Relaxed point defects in CaSnTi2O6 (Pmn21)

Each is one defect in a periodic cell, named by the atoms that it adds and removes. Nearby atoms may have rearranged, and its site needn't be the most stable one. Unless it was free, the lattice is the bulk crystal's, which may come from another functional.

One Ca vacancy (Ca7O48Sn8Ti16, charge -2), loosely relaxed in r2SCAN:
79
Lattice="-7.6547 5.5701 -5.6063 -7.6547 5.5701 5.6063 7.6547 5.5701 -5.6063" pbc="T T T"
O -0.002 9.719 -8.714
Ti -1.875 9.759 -8.244
Ti 1.87 9.761 -8.244
Ca -3.842 12.41 -8.225
O -1.79 11.312 -7.212
O -1.643 8.533 -6.866
O 1.642 8.535 -6.866
O -3.831 6.904 -5.864
O 3.827 6.902 -5.866
O -3.826 12.606 -5.937
O -0.001 6.835 -5.647
Ca -0.002 9.943 -5.459
O -7.654 12.534 -5.537
Ti -1.964 6.919 -5.425
Ti 1.961 6.919 -5.424
Ti -5.724 6.994 -5.416
Ti -5.725 12.483 -5.388
Ti -1.98 12.548 -5.444
Ca -7.657 15.457 -5.436
Sn -3.84 9.661 -5.105
O -5.686 5.423 -4.418
O -1.969 5.405 -4.375
O 1.969 5.404 -4.374
O 5.684 5.425 -4.414
O -2.075 11.004 -4.398
O -5.433 11.083 -4.261
O -2.192 8.177 -4.072
O 2.193 8.178 -4.072
O -5.432 13.809 -4.071
O -5.433 8.199 -4.041
O -0.001 9.704 -3.18
O -0.001 4.123 -3.033
O -7.656 9.842 -3.034
O -3.833 4.363 -2.841
O 3.831 4.358 -2.839
O -11.512 9.787 -2.763
O -3.799 9.785 -2.76
Ti -1.881 4.182 -2.565
Ti 1.874 4.184 -2.565
Ca -3.816 6.843 -2.618
Ti -1.86 9.718 -2.627
Ti 1.857 9.719 -2.627
Ti -9.492 9.778 -2.647
Ti -5.818 9.779 -2.648
Ca -11.541 12.342 -2.593
Ca -3.769 12.341 -2.596
Sn 0 6.98 -2.264
Sn -7.651 7.084 -2.328
Sn -7.654 12.597 -2.313
O -5.864 5.744 -1.608
O -1.749 11.242 -1.588
O -9.487 11.313 -1.583
O -5.823 11.311 -1.58
O -1.834 5.742 -1.549
O 1.837 5.742 -1.546
O -1.853 2.794 -1.385
O 1.849 2.796 -1.383
O -9.263 8.523 -1.268
O -6.046 8.524 -1.268
O -1.616 8.5 -1.267
O 1.618 8.503 -1.265
O -3.83 7.035 -0.329
O -0.002 1.326 -0.07
O -7.656 6.843 -0.014
Ti -1.936 1.422 0.189
Ti -1.934 6.91 0.217
Ti -5.68 6.977 0.162
Ca -7.656 9.869 0.238
Sn -3.818 4.089 0.498
Sn -11.508 9.654 0.474
Sn -3.799 9.652 0.477
O -5.581 5.433 1.205
O -2.218 5.509 1.343
O -9.847 8.233 1.5
O -5.464 8.232 1.5
O -2.222 8.236 1.534
O -2.225 2.625 1.567
Sn -7.657 7.045 3.285
O -5.906 5.674 4.018

O in place of one Ti atom (Ca8O49Sn8Ti15, charge +2), loosely relaxed in r2SCAN:
80
Lattice="-7.6547 5.5701 -5.6063 -7.6547 5.5701 5.6063 7.6547 5.5701 -5.6063" pbc="T T T"
O 0.003 9.814 -8.71
Ca -3.832 12.306 -8.36
O -3.844 9.748 -8.164
Ti -1.901 9.741 -8.181
Ti 1.871 9.767 -8.204
O -1.755 11.388 -7.333
O 1.591 8.454 -6.906
O -1.579 8.545 -6.802
O 3.819 6.955 -6.061
O -3.817 12.707 -6.071
O -3.839 7.057 -6.022
Ti -5.703 12.52 -5.617
Ti -2.009 12.587 -5.582
O -7.684 6.869 -5.536
Ti 1.972 6.925 -5.509
Ti -5.618 7.025 -5.46
Ti -1.95 6.959 -5.47
Ca -7.611 9.864 -5.544
O -7.667 12.291 -5.456
Ti 5.657 6.886 -5.444
Ca -0.118 9.913 -5.432
Ca -7.394 15.553 -5.42
O -0.017 6.962 -5.21
O -5.398 10.838 -4.775
O -2.212 10.953 -4.692
O 2.318 5.218 -4.578
O 5.24 5.341 -4.372
Sn -3.708 9.67 -4.417
O -5.506 5.53 -4.321
O -2.158 5.473 -4.315
O -5.553 13.72 -4.161
O 2.303 8.08 -4.089
O -2.395 8.171 -4.068
O -5.236 8.278 -4.036
O 0.241 9.582 -3.274
O -7.678 9.767 -3.283
O -0.025 4.161 -3.123
O -3.854 4.087 -2.82
Ca -3.811 6.697 -2.665
Sn -0.132 7.55 -2.705
O -11.411 9.755 -2.736
Ca -11.493 12.331 -2.702
Ca -3.767 12.667 -2.715
Ti -1.859 4.189 -2.637
Ti 1.863 4.217 -2.611
Ti -9.513 9.787 -2.636
O -4.141 10.322 -2.566
Ti -5.932 9.821 -2.489
Sn -7.685 12.701 -2.529
Sn -7.713 7.089 -2.439
O 1.774 5.795 -1.765
O -5.695 5.708 -1.506
O -9.338 11.278 -1.499
O -6.309 11.322 -1.476
O -1.696 2.787 -1.39
O -1.978 5.627 -1.431
O 1.536 2.935 -1.267
O -9.133 8.5 -1.325
O 1.59 8.486 -1.299
O -6.127 8.596 -1.17
O -2.298 9.655 -1.226
O -1.56 10.889 -1.222
O -1.299 8.603 -0.905
O -3.77 7.522 -0.428
O -7.614 6.765 0.047
Ti -5.749 6.938 0.123
Ti -1.877 6.871 0.132
Ca -7.71 9.946 0.177
Sn -11.484 9.663 0.444
Sn -3.822 4.015 0.473
Sn -3.795 9.381 0.686
O -5.387 5.518 1.26
O -2.194 5.491 1.319
O -9.794 8.232 1.416
O -2.163 2.544 1.531
O -5.363 8.213 1.537
O -2.311 8.219 1.602
Ti -5.721 4.187 2.988
Sn -7.599 7.03 3.281
O -5.882 5.715 4.083

O in place of one Ti atom (Ca8O49Sn8Ti15, charge +1, atomic moments summing to 0.9 μB), loosely relaxed in r2SCAN:
80
Lattice="-7.6547 5.5701 -5.6063 -7.6547 5.5701 5.6063 7.6547 5.5701 -5.6063" pbc="T T T"
O 0.002 9.77 -8.726
Ca -3.838 12.327 -8.351
Ti 1.86 9.742 -8.222
O -3.852 9.798 -8.205
Ti -1.923 9.753 -8.228
O -1.752 11.368 -7.321
O 1.607 8.44 -6.916
O -1.624 8.539 -6.84
O -3.817 12.688 -6.073
O 3.809 6.892 -6
O -3.845 7.058 -6.032
Ti -5.724 12.516 -5.593
Ti -2.013 12.564 -5.581
O -7.667 6.911 -5.524
Ti 1.953 6.926 -5.457
Ti -5.629 7.035 -5.465
Ti -1.962 6.965 -5.477
Ca -7.601 9.891 -5.549
Ti 5.685 6.903 -5.422
Ca -0.125 9.883 -5.45
O -7.659 12.313 -5.43
Ca -7.413 15.577 -5.421
O -0.05 7.049 -5.25
O -5.406 10.83 -4.76
O -2.204 10.929 -4.688
O 2.137 5.337 -4.43
Sn -3.713 9.665 -4.406
O 5.372 5.382 -4.345
O -5.516 5.523 -4.339
O -2.136 5.462 -4.325
O 2.322 8.135 -4.079
O -2.414 8.154 -4.056
O -5.521 13.714 -4.141
O -5.232 8.269 -4.026
O 0.239 9.579 -3.277
O -7.668 9.787 -3.279
O -0.031 4.108 -3.118
O -3.847 4.112 -2.82
Ca -3.817 6.635 -2.68
Sn -0.132 7.551 -2.683
O -11.406 9.779 -2.717
Ca -11.499 12.363 -2.714
Ca -3.752 12.687 -2.654
Ti -1.854 4.183 -2.629
Ti 1.862 4.245 -2.62
Ti -9.507 9.78 -2.631
O -4.144 10.342 -2.567
Ti -5.934 9.825 -2.473
Sn -7.691 12.701 -2.487
Sn -7.674 7.048 -2.381
O 1.751 5.782 -1.71
O -5.764 5.68 -1.538
O -9.333 11.273 -1.491
O -1.731 2.742 -1.408
O -1.885 5.593 -1.442
O -2.197 9.677 -1.369
O -6.315 11.295 -1.42
O 1.557 2.939 -1.269
O -9.142 8.5 -1.318
O 1.6 8.49 -1.29
O -1.477 10.929 -1.27
O -6.114 8.567 -1.18
O -1.262 8.598 -0.956
O -3.775 7.282 -0.443
O -7.614 6.746 0.017
Ti -5.711 6.937 0.139
Ti -1.913 6.896 0.16
Ca -7.716 9.948 0.195
Sn -11.477 9.642 0.444
Sn -3.818 4.027 0.476
Sn -3.83 9.471 0.558
O -5.39 5.505 1.273
O -2.188 5.499 1.324
O -9.811 8.209 1.415
O -2.178 2.598 1.515
O -5.391 8.21 1.52
O -2.329 8.235 1.553
Ti -5.723 4.192 2.985
Sn -7.592 7.046 3.249
O -5.894 5.722 4.078
